Relaxed point defects in Y3CaInMgSe8 (Pmc21)

Each is one defect in a periodic cell, named by the atoms that it adds and removes. Nearby atoms may have rearranged, and its site needn't be the most stable one. Unless it was free, the lattice is the bulk crystal's, which may come from another functional.

One Se vacancy (Ca4In4Mg4Se31Y12, charge +2), relaxed in r2SCAN+rVV10:
55
Lattice="8.2673 -6.8252 0 8.2673 6.8252 0 0 0 14.1457" pbc="T T T"
Y 10.374 -1.483 0.322
Se 12.345 -3.359 1.041
Se 12.366 3.334 0.981
Se 8.17 3.658 1.147
Se 8.314 -3.179 1.17
In 8.148 1.14 1.345
In 8.275 -5.726 1.359
Se 6.083 -0.077 2.282
Se 14.426 -0.04 2.342
Se 2.057 -0.112 2.359
Se 10.199 0.059 2.558
Y 4.073 1.743 3.389
Y 12.392 1.814 3.368
Ca 8.192 -1.777 3.815
Ca 8.23 5.011 3.768
Se 6.064 -3.454 4.647
Se 10.393 -3.486 4.681
Se 6.086 3.28 4.667
Se 10.387 3.302 4.713
Mg 12.397 -2.287 5.749
Mg 4.068 -2.278 5.789
Se 4.132 0.224 5.8
Se 12.445 0.222 5.755
Se 8.314 -6.739 5.959
Se 8.273 0.054 6.04
Y 6.212 -5.045 6.932
Y 10.371 -5.076 7.017
Y 6.182 1.725 7.023
Y 10.398 1.684 7.04
Se 12.395 -3.415 8.123
Se 12.432 3.375 8.104
In 8.424 5.683 8.247
Se 8.291 -3.653 8.349
Se 8.296 3.162 8.296
In 8.225 -1.114 8.366
Se 14.555 0.044 9.283
Se 10.316 -0.012 9.473
Se 2.084 0.108 9.45
Se 6.215 0.095 9.465
Y 12.6 -1.595 10.207
Y 4.16 -1.763 10.359
Ca 8.124 -5.192 10.798
Ca 8.292 1.79 10.875
Se 6.113 -3.365 11.724
Se 6.031 3.532 11.724
Se 10.421 3.55 11.706
Se 12.245 -0.306 12.746
Se 4.101 -0.268 12.812
Mg 12.351 2.251 12.763
Se 8.273 -0.083 13.148
Se 8.283 6.801 13.117
Mg 4.82 2.016 13.283
Y 6.14 -1.818 14.075
Y 14.396 -1.607 14.066
Y 10.351 5.051 14.097

One Se vacancy (Ca4In4Mg4Se31Y12, charge -2), relaxed in r2SCAN+rVV10:
55
Lattice="8.2673 -6.8252 0 8.2673 6.8252 0 0 0 14.1457" pbc="T T T"
Y 2.044 -1.662 0.036
Y 14.454 -1.708 0.008
Y 6.264 -1.556 0.007
Se 4.209 -3.419 1.018
Se 12.301 -3.442 0.959
Se 8.258 3.547 1.122
Se 8.37 -2.929 1.157
In 8.979 0.956 1.622
In 8.2 -5.57 2.157
Se 6.385 0.069 2.343
Se 13.888 -0.434 2.434
Se 2.407 -0.389 2.493
Y 4.18 1.615 3.23
Y 12.37 1.694 3.263
Ca 8.213 5.04 3.619
Ca 8.125 -1.815 3.757
Se 6.009 -3.551 4.63
Se 10.422 -3.509 4.573
Se 10.306 3.197 4.637
Se 6.148 3.234 4.662
Mg 3.986 -2.294 5.637
Mg 12.437 -2.301 5.593
Se 4.113 0.212 5.818
Se 12.334 0.212 5.793
Se 8.221 -6.745 5.958
Se 8.236 0.017 6.036
Y 10.334 -5.048 6.948
Y 6.133 1.735 7.015
Y 10.328 1.724 7.024
Y 14.374 1.736 7.013
Se 4.085 -3.365 8.042
Se 12.364 -3.357 8.011
Se 8.224 -3.683 8.328
Se 8.239 3.193 8.283
In 8.29 5.738 8.301
In 8.246 -1.134 8.399
Se 2.056 0.092 9.386
Se 6.211 0.101 9.44
Se 10.316 0.066 9.415
Se 14.489 0.079 9.4
Y 4.145 -1.738 10.438
Y 12.444 -1.736 10.362
Ca 8.3 1.826 10.905
Ca 8.239 -5.162 11.032
Se 10.458 -3.339 11.6
Se 6.157 -3.233 11.738
Se 6.114 3.564 11.704
Se 10.471 3.551 11.752
Se 4.122 -0.197 12.82
Se 12.422 -0.185 12.771
Mg 4.169 2.301 12.796
Mg 12.469 2.345 12.841
Se 8.341 0.074 13.131
Se 8.236 -6.7 13.503
Y 10.336 -1.747 13.862

One Ca vacancy (Ca3In4Mg4Se32Y12, charge -2), relaxed in r2SCAN+rVV10:
55
Lattice="8.2673 -6.8252 0 8.2673 6.8252 0 0 0 14.1457" pbc="T T T"
Y 6.204 -1.71 0.026
Y 10.333 -1.709 0.022
Se 4.132 -3.378 1.041
Se 12.401 -3.378 1.04
Se 8.268 3.622 1.186
In 8.269 -5.623 1.272
Se 8.269 -3.108 1.356
In 8.269 1.046 1.431
Se 2.044 -0.043 2.331
Se 6.096 0.006 2.303
Se 10.439 0.002 2.304
Se 14.49 -0.041 2.328
Y 4.104 1.775 3.376
Y 12.431 1.774 3.377
Ca 8.267 5.056 3.747
Se 6.126 -3.513 4.666
Se 10.409 -3.513 4.667
Se 6.126 3.316 4.689
Se 10.41 3.318 4.692
Mg 4.17 -2.328 5.751
Mg 12.365 -2.329 5.751
Se 4.137 0.189 5.789
Se 12.399 0.188 5.791
Se 8.267 0.024 5.938
Se 8.267 -6.78 6.025
Y 6.164 -5.052 6.955
Y 10.372 -5.054 6.955
Y 6.217 1.675 6.993
Y 10.318 1.675 6.994
Se 4.166 3.385 8.114
Se 12.37 3.386 8.113
Se 8.269 -3.641 8.298
In 8.267 -1.091 8.268
Se 8.267 3.18 8.304
In 8.268 5.725 8.377
Se 10.319 0.048 9.43
Se 2.066 0.076 9.42
Se 6.218 0.053 9.433
Se 14.471 0.079 9.421
Y 4.138 -1.752 10.408
Y 12.401 -1.752 10.408
Ca 8.269 -5.027 10.859
Ca 8.27 1.761 10.873
Se 6.102 -3.301 11.775
Se 10.437 -3.303 11.773
Se 6.112 3.521 11.752
Se 10.428 3.52 11.752
Se 4.137 -0.216 12.827
Se 12.401 -0.216 12.826
Mg 4.142 2.299 12.865
Mg 12.398 2.299 12.867
Se 8.269 -0.04 13.132
Se 8.269 6.773 13.092
Y 2.103 -1.715 14.107
Y 14.432 -1.717 14.107

One Ca vacancy (Ca3In4Mg4Se32Y12, charge -1, atomic moments summing to 0.6 μB), relaxed in r2SCAN+rVV10:
55
Lattice="8.2673 -6.8252 0 8.2673 6.8252 0 0 0 14.1457" pbc="T T T"
Se 4.122 -3.387 1.041
Se 12.417 -3.389 1.041
Se 8.268 3.619 1.2
In 8.267 -5.621 1.29
Se 8.272 -3.094 1.357
In 8.275 1.051 1.436
Se 2.044 -0.039 2.342
Se 6.093 -0.02 2.311
Se 10.442 -0.026 2.322
Se 14.492 -0.038 2.339
Y 4.097 1.781 3.366
Y 12.438 1.785 3.371
Ca 8.267 5.057 3.764
Se 6.133 -3.495 4.664
Se 10.409 -3.503 4.67
Se 6.117 3.307 4.673
Se 10.417 3.311 4.675
Mg 4.155 -2.322 5.762
Mg 12.385 -2.318 5.764
Se 4.12 0.202 5.784
Se 12.412 0.2 5.783
Se 8.266 0.023 5.935
Se 8.267 -6.765 6.026
Y 6.163 -5.057 6.983
Y 10.367 -5.065 6.998
Y 6.217 1.677 6.991
Y 10.32 1.678 6.989
Se 4.167 3.386 8.113
Se 12.369 3.389 8.113
Se 8.266 -3.639 8.298
In 8.264 -1.093 8.27
Se 8.268 3.179 8.291
In 8.262 5.721 8.373
Se 2.059 0.073 9.425
Se 6.216 0.055 9.425
Se 10.316 0.052 9.42
Se 14.471 0.081 9.424
Y 4.138 -1.75 10.403
Y 12.398 -1.748 10.403
Ca 8.268 -5.032 10.856
Ca 8.27 1.764 10.867
Se 6.098 -3.312 11.76
Se 10.439 -3.31 11.763
Se 6.117 3.532 11.752
Se 10.421 3.531 11.753
Se 4.147 -0.219 12.836
Se 12.395 -0.218 12.832
Mg 4.149 2.296 12.849
Mg 12.388 2.297 12.852
Se 8.271 6.79 13.107
Se 8.269 -0.035 13.153
Y 2.101 -1.708 14.103
Y 6.203 -1.748 14.132
Y 10.34 -1.735 14.135
Y 14.438 -1.707 14.101

One Y vacancy (Ca4In4Mg4Se32Y11, charge -3), relaxed in r2SCAN+rVV10:
55
Lattice="8.2673 -6.8252 0 8.2673 6.8252 0 0 0 14.1457" pbc="T T T"
Se 4.134 3.409 1.039
Se 4.133 -3.362 1.078
In 8.25 -5.698 1.276
Se 8.25 -3.156 1.259
In 8.282 1.128 1.276
Se 8.284 3.67 1.26
Se 10.299 -0.075 2.382
Se 14.498 -0.073 2.379
Se 2.054 -0.048 2.354
Se 6.208 -0.045 2.35
Y 12.398 1.713 3.35
Y 4.13 1.773 3.315
Ca 8.247 -1.776 3.809
Ca 8.282 5.048 3.81
Se 6.099 -3.544 4.696
Se 10.427 -3.512 4.658
Se 6.102 3.313 4.656
Se 10.431 3.281 4.698
Se 4.132 0.193 5.728
Mg 4.131 -2.321 5.777
Mg 12.398 -2.338 5.837
Se 12.399 0.189 5.775
Se 8.307 -6.732 6.003
Se 8.222 0.094 6
Y 10.349 1.663 7.103
Y 14.448 1.663 7.101
Y 2.168 1.775 7.06
Y 6.096 1.776 7.058
Se 4.132 3.39 8.133
Se 12.399 3.4 8.118
Se 8.272 -3.603 8.237
Se 8.257 3.222 8.237
In 8.322 -1.056 8.377
In 8.206 5.768 8.381
Se 2.092 0.032 9.394
Se 6.172 0.035 9.394
Se 10.325 0.084 9.441
Se 14.474 0.09 9.443
Y 4.133 -1.754 10.44
Ca 8.258 -5.06 10.807
Ca 8.278 1.763 10.806
Se 6.094 -3.312 11.782
Se 10.441 3.512 11.783
Se 10.276 -3.43 11.876
Se 6.263 3.397 11.873
Mg 4.136 2.381 12.71
Se 4.134 -0.191 12.858
Se 12.402 -0.203 12.912
Mg 12.402 2.255 12.897
Se 8.271 -0.061 13.1
Se 8.266 6.765 13.1
Y 10.404 -1.755 13.995
Y 14.399 -1.757 13.995
Y 2.092 -1.708 14.094
Y 6.174 -1.709 14.095

One Y vacancy (Ca4In4Mg4Se32Y11, charge -2, atomic moments summing to 0.6 μB), relaxed in r2SCAN+rVV10:
55
Lattice="8.2673 -6.8252 0 8.2673 6.8252 0 0 0 14.1457" pbc="T T T"
Se 4.131 -3.396 1.048
Se 4.132 3.396 1.008
Se 8.25 -3.157 1.242
Se 8.283 3.668 1.242
In 8.266 -5.699 1.297
In 8.267 1.125 1.294
Se 6.199 -0.058 2.345
Se 2.062 -0.063 2.35
Se 10.297 -0.064 2.392
Se 14.502 -0.062 2.394
Y 4.13 1.764 3.332
Y 12.399 1.733 3.36
Ca 8.245 -1.785 3.814
Ca 8.284 5.039 3.816
Se 6.099 -3.544 4.7
Se 10.431 -3.512 4.661
Se 6.096 3.314 4.658
Se 10.433 3.282 4.701
Se 4.131 0.194 5.737
Mg 4.132 -2.318 5.787
Mg 12.398 -2.332 5.847
Se 12.399 0.191 5.766
Se 8.31 -6.738 6.001
Se 8.22 0.089 5.998
Y 10.352 1.655 7.091
Y 14.448 1.654 7.092
Y 2.163 1.774 7.06
Y 6.1 1.774 7.057
Se 4.132 3.386 8.146
Se 12.399 3.385 8.121
Se 8.263 -3.607 8.242
Se 8.268 3.218 8.241
In 8.3 -1.061 8.367
In 8.227 5.765 8.371
Se 2.088 0.048 9.41
Se 10.325 0.048 9.441
Se 6.175 0.051 9.41
Se 14.472 0.056 9.446
Y 4.132 -1.75 10.416
Ca 8.221 -5.079 10.786
Ca 8.313 1.742 10.783
Se 6.096 -3.31 11.768
Se 10.437 3.513 11.767
Se 10.263 -3.385 11.87
Se 6.283 3.44 11.878
Mg 4.137 2.382 12.695
Se 4.133 -0.178 12.843
Se 12.402 -0.236 12.895
Mg 12.401 2.254 12.853
Se 8.259 -0.044 13.099
Se 8.276 6.784 13.102
Y 2.103 -1.714 14.087
Y 6.162 -1.715 14.089
Y 10.395 -1.711 14.072
Y 14.407 -1.706 14.077

One Mg vacancy (Ca4In4Mg3Se32Y12, charge -1, atomic moments summing to 0.6 μB), relaxed in r2SCAN+rVV10:
55
Lattice="8.2673 -6.8252 0 8.2673 6.8252 0 0 0 14.1457" pbc="T T T"
Y 10.424 -1.799 -0.001
Se 4.133 -3.39 1.053
Se 4.126 3.401 1.053
Se 8.227 -3.183 1.186
Se 8.304 3.642 1.187
In 8.258 -5.722 1.287
In 8.266 1.105 1.285
Se 2.039 -0.068 2.376
Se 6.219 -0.066 2.377
Se 10.319 -0.069 2.372
Se 14.473 -0.074 2.366
Y 12.398 1.737 3.334
Y 4.127 1.778 3.276
Ca 8.265 -1.797 3.769
Ca 8.265 5.027 3.77
Se 6.105 -3.529 4.692
Se 10.416 -3.53 4.69
Se 6.113 3.293 4.682
Se 10.428 3.296 4.698
Se 4.134 0.207 5.747
Mg 4.133 -2.304 5.792
Mg 12.4 -2.314 5.761
Se 12.402 0.204 5.79
Se 8.257 -6.775 6.029
Se 8.278 0.051 6.028
Y 2.111 1.708 7.021
Y 6.158 1.709 7.016
Y 14.429 1.731 7.046
Y 10.377 1.727 7.051
Se 4.136 -3.415 8.139
Se 4.136 3.399 8.106
Se 8.285 -3.653 8.303
Se 8.253 3.171 8.299
In 8.267 -1.111 8.377
In 8.264 5.713 8.38
Se 2.062 0.057 9.423
Se 6.205 0.064 9.424
Se 10.315 0.07 9.448
Se 14.488 0.082 9.445
Y 12.413 -1.741 10.434
Y 4.136 -1.709 10.52
Ca 8.307 -5.058 10.894
Ca 8.227 1.775 10.893
Se 10.477 -3.279 11.714
Se 6.062 3.545 11.712
Se 6.123 -3.323 11.762
Se 10.42 3.497 11.76
Se 4.133 -0.14 12.847
Se 12.401 -0.216 12.872
Mg 12.405 2.295 12.865
Se 8.324 -0.097 13.101
Se 8.209 6.726 13.102
Y 2.15 -1.655 14.057
Y 6.115 -1.653 14.06
Y 6.109 5.016 14.135

One In vacancy (Ca4In3Mg4Se32Y12, charge -3), relaxed in r2SCAN+rVV10:
55
Lattice="8.2673 -6.8252 0 8.2673 6.8252 0 0 0 14.1457" pbc="T T T"
Y 6.254 -1.822 0.032
Y 10.277 -1.822 0.029
Y 2.061 -1.532 0.025
Y 14.472 -1.535 0.026
Se 4.162 3.427 1.041
Se 12.368 3.428 1.041
Se 8.266 -3.287 1.156
Se 8.267 3.653 1.16
In 8.266 1.125 1.291
Se 2.172 -0.14 2.42
Se 6.214 -0.052 2.36
Se 10.319 -0.053 2.359
Se 14.357 -0.143 2.421
Y 4.024 1.659 3.268
Y 12.507 1.658 3.268
Ca 8.268 -1.853 3.631
Ca 8.267 5.172 3.652
Se 6.148 3.257 4.648
Se 6.098 -3.489 4.712
Se 10.436 -3.487 4.717
Se 10.386 3.258 4.651
Mg 4.062 -2.304 5.698
Mg 12.474 -2.304 5.698
Se 4.123 0.211 5.823
Se 12.413 0.212 5.823
Se 8.267 -6.745 6.041
Se 8.267 0.01 6.002
Y 6.159 -5.063 7.031
Y 10.376 -5.064 7.034
Y 6.177 1.73 6.977
Y 10.359 1.73 6.979
Se 4.166 3.435 8.09
Se 12.372 3.435 8.09
Se 8.268 3.186 8.287
Se 8.267 -3.657 8.356
In 8.266 -1.109 8.369
In 8.266 5.735 8.382
Se 2.074 0.072 9.42
Se 6.214 0.083 9.42
Se 10.321 0.078 9.418
Se 14.461 0.077 9.422
Y 4.129 -1.749 10.467
Y 12.406 -1.748 10.467
Ca 8.268 1.834 10.899
Ca 8.267 -5.116 10.992
Se 6.097 -3.311 11.728
Se 10.439 -3.313 11.727
Se 6.087 3.545 11.773
Se 10.449 3.545 11.774
Se 4.216 -0.207 12.846
Se 12.318 -0.207 12.846
Mg 4.136 2.308 12.881
Mg 12.4 2.308 12.882
Se 8.267 -0.047 13.087
Se 8.267 6.747 13.116

One In vacancy (Ca4In3Mg4Se32Y12, charge -2, atomic moments summing to 0.6 μB), relaxed in r2SCAN+rVV10:
55
Lattice="8.2673 -6.8252 0 8.2673 6.8252 0 0 0 14.1457" pbc="T T T"
Y 6.263 -1.815 0.02
Y 10.268 -1.814 0.019
Y 2.095 -1.61 0.004
Y 14.436 -1.607 0.011
Se 4.148 3.418 1.045
Se 12.383 3.418 1.046
Se 8.267 -3.293 1.148
Se 8.265 3.651 1.166
In 8.264 1.119 1.295
Se 2.156 -0.126 2.362
Se 6.209 -0.056 2.36
Se 10.319 -0.057 2.361
Se 14.372 -0.123 2.366
Y 4.068 1.694 3.285
Y 12.464 1.692 3.285
Ca 8.267 -1.863 3.635
Ca 8.264 5.144 3.677
Se 6.129 3.29 4.639
Se 10.404 3.292 4.642
Se 6.101 -3.512 4.706
Se 10.433 -3.51 4.71
Mg 4.093 -2.301 5.721
Mg 12.442 -2.301 5.72
Se 4.12 0.215 5.799
Se 12.415 0.215 5.802
Se 8.268 -6.745 6.033
Se 8.267 0.022 5.988
Y 6.164 -5.069 7.043
Y 10.372 -5.07 7.046
Y 6.177 1.73 6.976
Y 10.359 1.731 6.978
Se 4.165 3.426 8.095
Se 12.374 3.426 8.096
Se 8.267 3.185 8.274
Se 8.268 -3.658 8.362
In 8.266 -1.11 8.352
In 8.266 5.732 8.371
Se 2.055 0.072 9.447
Se 6.214 0.085 9.41
Se 10.32 0.08 9.408
Se 14.481 0.077 9.451
Y 4.138 -1.739 10.451
Y 12.398 -1.738 10.451
Ca 8.268 1.822 10.882
Ca 8.269 -5.089 11.005
Se 6.087 -3.316 11.732
Se 10.451 -3.318 11.732
Se 6.103 3.559 11.769
Se 10.436 3.554 11.765
Se 4.205 -0.215 12.849
Se 12.33 -0.215 12.849
Mg 4.149 2.299 12.871
Mg 12.39 2.299 12.872
Se 8.266 -0.042 13.087
Se 8.267 6.821 13.282

One interstitial Se atom (Ca4In4Mg4Se33Y12, charge -2), relaxed in r2SCAN+rVV10:
57
Lattice="8.2673 -6.8252 0 8.2673 6.8252 0 0 0 14.1457" pbc="T T T"
Y 10.554 -1.75 0.345
Y 14.24 -1.753 0.346
Se 4.126 2.831 0.544
Se 12.395 3.344 1.099
In 8.607 -5.657 1.233
In 7.921 1.167 1.22
Se 8.298 -3.138 1.253
Se 8.233 3.686 1.251
Se 5.991 -0.109 2.349
Se 2.267 -0.112 2.36
Se 9.902 0.176 2.449
Se 14.892 0.168 2.448
Se 12.397 -1.666 2.607
Y 4.127 2.072 3.22
Y 12.396 1.316 3.298
Ca 8.129 -1.77 3.823
Ca 8.396 5.045 3.828
Se 6.063 -3.623 4.634
Se 10.474 3.207 4.641
Se 10.288 -3.573 4.782
Se 6.241 3.249 4.778
Mg 4.136 -2.292 5.644
Mg 12.4 -2.285 5.552
Se 4.136 0.251 5.71
Se 12.402 0.188 5.951
Se 8.284 -6.794 6.102
Se 8.256 0.031 6.106
Y 6.189 -5.063 7.024
Y 10.351 1.762 7.028
Y 2.145 1.7 7.081
Y 6.128 1.7 7.079
Se 4.138 -3.37 8.044
Se 12.403 -3.361 8.084
Se 8.287 -3.663 8.348
Se 8.252 3.163 8.349
In 8.23 5.705 8.447
In 8.309 -1.122 8.45
Se 2.077 0.016 9.479
Se 6.195 0.019 9.48
Se 10.332 0.124 9.476
Se 14.474 0.125 9.476
Y 4.135 -1.865 10.425
Y 12.402 -1.706 10.476
Ca 8.324 -5.069 10.948
Ca 8.209 1.757 10.95
Se 10.381 -3.199 11.739
Se 6.15 3.623 11.742
Se 6.102 -3.388 11.777
Se 10.428 3.442 11.776
Mg 4.128 2.157 12.304
Se 4.134 -0.334 12.776
Se 12.4 -0.236 12.946
Mg 12.396 2.255 12.927
Se 8.306 -0.143 13.138
Se 8.222 6.689 13.145
Y 6.166 -1.776 14.115
Y 10.362 5.058 14.114

One interstitial Se atom (Ca4In4Mg4Se33Y12, charge -1, atomic moments summing to 0.7 μB), relaxed in r2SCAN+rVV10:
57
Lattice="8.2673 -6.8252 0 8.2673 6.8252 0 0 0 14.1457" pbc="T T T"
Y 10.515 -1.836 0.179
Y 14.284 -1.837 0.183
Se 4.125 2.692 0.523
Se 4.133 -3.375 1.089
In 8.442 -5.681 1.28
Se 8.287 -3.148 1.27
In 8.09 1.146 1.28
Se 8.248 3.678 1.267
Se 12.398 -2.083 2.301
Se 2.151 -0.094 2.393
Se 6.111 -0.088 2.391
Se 10.139 0.125 2.41
Se 14.657 0.123 2.404
Y 12.399 1.698 3.342
Y 4.128 1.952 3.288
Ca 8.246 -1.744 3.822
Ca 8.285 5.08 3.823
Se 6.097 -3.517 4.691
Se 10.437 3.313 4.693
Se 10.341 -3.541 4.823
Se 6.187 3.284 4.821
Mg 4.134 -2.263 5.753
Mg 12.398 -2.322 5.789
Se 12.4 0.199 5.807
Se 4.132 0.255 5.752
Se 8.277 -6.79 6.102
Se 8.252 0.035 6.102
Y 6.175 -5.086 7.021
Y 10.356 1.739 7.02
Y 2.116 1.692 7.102
Y 6.148 1.693 7.101
Se 12.4 3.407 8.094
Se 4.132 3.405 8.175
Se 8.26 -3.667 8.346
Se 8.272 3.157 8.346
In 8.293 -1.132 8.446
In 8.237 5.693 8.445
Se 2.065 0.015 9.498
Se 6.201 0.02 9.502
Se 10.33 0.12 9.451
Se 14.471 0.122 9.456
Y 4.135 -1.852 10.441
Y 12.4 -1.65 10.458
Ca 8.29 -5.065 10.938
Ca 8.246 1.761 10.94
Se 10.379 -3.204 11.69
Se 6.156 3.623 11.691
Se 6.106 -3.362 11.805
Se 10.433 3.461 11.803
Mg 4.135 2.159 12.166
Se 4.134 -0.287 12.8
Se 12.402 -0.234 12.933
Mg 12.403 2.271 12.943
Se 8.34 -0.12 13.149
Se 8.195 6.704 13.148
Y 6.192 -1.72 14.117
Y 10.342 5.106 14.113

One interstitial Ca atom (Ca5In4Mg4Se32Y12, charge +1, atomic moments summing to 0.6 μB), relaxed in r2SCAN+rVV10:
57
Lattice="8.2673 -6.8252 0 8.2673 6.8252 0 0 0 14.1457" pbc="T T T"
Y 6.194 -1.693 0.013
Y 10.344 -1.689 0.015
In 8.271 -5.669 0.564
Se 4.175 -3.412 1.066
Se 12.364 -3.407 1.071
In 8.263 1.113 1.247
Se 8.267 3.633 1.23
Se 8.269 -3.027 1.385
Se 1.952 0.001 2.293
Se 14.587 0.005 2.29
Se 6.183 0.006 2.364
Se 10.345 0.011 2.368
Y 4.104 1.725 3.323
Y 12.43 1.724 3.321
Ca 8.268 -5.075 3.656
Ca 8.266 -1.484 3.821
Ca 8.268 4.911 3.794
Se 6.156 -3.469 4.736
Se 10.38 -3.468 4.737
Se 6.058 3.286 4.69
Se 10.48 3.289 4.693
Mg 4.114 -2.276 5.818
Mg 12.424 -2.277 5.815
Se 4.104 0.226 5.776
Se 12.433 0.225 5.774
Se 8.267 -6.776 6.045
Se 8.268 0.093 6.144
Y 2.128 1.722 7.13
Y 6.14 1.729 7.061
Y 10.398 1.728 7.06
Y 14.409 1.721 7.129
Se 4.145 -3.403 8.143
Se 12.393 -3.401 8.141
Se 8.269 -3.655 8.321
Se 8.269 3.191 8.27
In 8.268 -1.114 8.479
In 8.267 5.701 8.491
Se 2.088 0.046 9.448
Se 14.448 0.049 9.451
Se 6.199 0.085 9.475
Se 10.339 0.081 9.472
Y 4.185 -1.767 10.483
Y 12.351 -1.77 10.484
Ca 8.269 -5.074 10.887
Ca 8.27 1.824 10.878
Se 6.175 -3.301 11.821
Se 10.364 -3.304 11.825
Se 6.032 3.45 11.762
Se 10.505 3.453 11.759
Se 8.27 6.307 12.705
Se 4.121 -0.232 12.894
Se 12.416 -0.232 12.892
Mg 4.067 2.272 12.882
Mg 12.472 2.272 12.875
Se 8.269 -0.055 13.075
Y 6.149 5.023 14.105
Y 10.39 5.022 14.108

One interstitial Y atom (Ca4In4Mg4Se32Y13, charge +3), relaxed in r2SCAN+rVV10:
57
Lattice="8.2673 -6.8252 0 8.2673 6.8252 0 0 0 14.1457" pbc="T T T"
Se 4.135 -3.353 0.953
Se 12.404 -3.374 1.105
In 8.355 -5.637 1.214
In 8.185 1.191 1.215
Se 8.271 -3.12 1.255
Se 8.267 3.708 1.255
Se 10.365 0.026 2.317
Se 14.44 0.026 2.317
Se 2.024 -0.061 2.364
Se 6.249 -0.06 2.362
Y 12.402 -1.642 3.312
Y 12.404 2.042 3.296
Y 4.138 1.536 3.364
Ca 8.235 -1.766 3.831
Ca 8.302 5.062 3.829
Se 6.115 -3.478 4.714
Se 10.587 -3.348 4.739
Se 10.423 3.348 4.713
Se 5.953 3.475 4.736
Se 12.402 0.176 5.634
Se 4.134 0.21 5.803
Mg 4.134 -2.298 5.863
Se 8.271 -6.742 6.015
Se 8.263 0.083 6.014
Mg 12.407 -2.251 6.392
Y 6.183 -5.099 7.03
Y 10.353 1.729 7.028
Y 2.084 1.671 7.083
Y 6.183 1.668 7.084
Se 12.402 3.34 8.141
Se 8.276 -3.635 8.227
Se 8.259 3.191 8.227
In 8.266 -1.107 8.373
Se 4.134 3.161 8.401
In 8.274 5.72 8.375
Se 10.371 0.035 9.371
Se 14.437 0.038 9.376
Se 2.043 0.069 9.447
Se 6.231 0.069 9.449
Y 4.136 -1.732 10.389
Y 12.405 -1.715 10.475
Ca 8.237 -5.012 10.807
Ca 8.304 1.813 10.806
Se 6.124 -3.269 11.717
Se 10.417 3.555 11.715
Se 10.415 -3.31 11.772
Se 6.13 3.517 11.773
Se 4.137 -0.186 12.839
Mg 4.139 2.298 12.776
Mg 12.404 2.32 12.752
Se 12.404 -0.19 12.879
Se 0.01 -0.003 13.072
Se 8.264 -0.002 13.074
Y 2.101 -1.708 14.033
Y 6.172 -1.71 14.033
Y 10.31 -1.687 13.994
Y 6.23 5.14 13.997

One interstitial Y atom (Ca4In4Mg4Se32Y13, charge +2, atomic moments summing to 0.6 μB), loosely relaxed in r2SCAN+rVV10:
57
Lattice="8.2673 -6.8252 0 8.2673 6.8252 0 0 0 14.1457" pbc="T T T"
Se 4.134 -3.373 0.97
Se 12.399 -3.394 1.06
In 8.37 -5.648 1.208
In 8.17 1.17 1.204
Se 8.272 -3.117 1.252
Se 8.267 3.7 1.251
Se 10.338 0.018 2.322
Se 14.475 -0.001 2.315
Se 2.055 -0.046 2.372
Se 6.214 -0.045 2.369
Y 12.398 -1.667 3.295
Y 12.409 1.953 3.307
Y 4.137 1.652 3.367
Ca 8.227 -1.748 3.81
Ca 8.31 5.071 3.81
Se 6.116 -3.484 4.708
Se 10.43 3.341 4.704
Se 10.543 -3.331 4.785
Se 5.994 3.493 4.783
Se 12.405 0.176 5.664
Mg 4.137 -2.292 5.84
Se 4.135 0.213 5.793
Se 8.269 -6.749 6.016
Se 8.267 0.079 6.016
Mg 12.406 -2.25 6.375
Y 6.18 -5.103 7.021
Y 10.359 1.728 7.017
Y 2.086 1.674 7.06
Y 6.181 1.677 7.059
Se 12.404 3.349 8.133
Se 8.27 -3.64 8.235
Se 8.268 3.187 8.234
In 8.265 -1.11 8.371
Se 4.134 3.165 8.393
In 8.276 5.717 8.372
Se 10.369 0.036 9.371
Se 14.443 0.038 9.38
Se 2.045 0.07 9.441
Se 6.229 0.071 9.441
Y 4.138 -1.729 10.394
Y 12.404 -1.717 10.481
Ca 8.241 -5.015 10.813
Ca 8.302 1.812 10.811
Se 6.125 -3.263 11.723
Se 10.417 3.561 11.722
Se 10.404 -3.298 11.765
Se 6.135 3.523 11.764
Se 4.134 -0.183 12.837
Mg 4.135 2.308 12.757
Mg 12.404 2.33 12.766
Se 12.405 -0.178 12.873
Se 8.264 -0.022 13.05
Se 8.269 6.804 13.057
Y 10.331 -1.687 14.032
Y 14.473 -1.695 14.035
Y 2.099 -1.702 14.06
Y 6.169 -1.702 14.06

One interstitial Mg atom (Ca4In4Mg5Se32Y12, charge +1, atomic moments summing to 0.6 μB), loosely relaxed in r2SCAN+rVV10:
57
Lattice="8.2673 -6.8252 0 8.2673 6.8252 0 0 0 14.1457" pbc="T T T"
Se 4.176 3.34 1.131
Se 12.342 3.381 1.067
Se 8.231 3.765 1.236
In 8.271 -5.754 1.302
Se 8.246 -3.232 1.288
In 8.257 1.129 1.549
Se 2.013 -0.092 2.426
Se 14.412 -0.086 2.401
Se 6.112 -0.275 2.468
Se 10.545 -0.309 2.48
Mg 12.457 -1.889 3.237
Y 4.163 1.491 3.399
Y 12.358 1.778 3.36
Ca 8.279 5.008 3.825
Ca 8.26 -1.863 3.862
Se 6.108 -3.603 4.726
Se 10.588 -3.455 4.746
Se 10.397 3.256 4.738
Se 5.964 3.414 4.73
Mg 4.138 -2.383 5.819
Se 12.407 0.116 5.779
Se 4.142 0.125 5.872
Se 8.26 -6.818 6.076
Se 8.268 0.03 6.062
Mg 12.383 -2.342 6.261
Y 2.095 1.639 7.067
Y 6.176 1.651 7.088
Y 10.379 1.674 7.074
Y 14.419 1.668 7.067
Se 12.399 3.342 8.163
Se 8.276 -3.68 8.257
Se 8.263 3.113 8.324
In 8.257 -1.149 8.415
Se 4.131 3.171 8.372
In 8.272 5.652 8.428
Se 10.342 0.002 9.443
Se 14.461 0.006 9.449
Se 2.053 0.032 9.458
Se 6.205 0.029 9.463
Y 4.123 -1.786 10.461
Y 12.401 -1.764 10.508
Ca 8.25 -5.029 10.853
Ca 8.282 1.7 10.944
Se 10.443 -3.368 11.809
Se 6.082 -3.342 11.778
Se 6.13 3.488 11.778
Se 10.389 3.514 11.757
Mg 4.171 2.257 12.843
Se 4.125 -0.23 12.879
Se 12.37 -0.226 12.899
Mg 12.354 2.288 12.861
Se 8.26 6.805 13.097
Se 8.254 -0.082 13.258
Y 6.141 -1.764 14.142
Y 10.328 -1.763 14.105
Y 6.207 5.104 14.062
Y 10.336 5.078 14.113
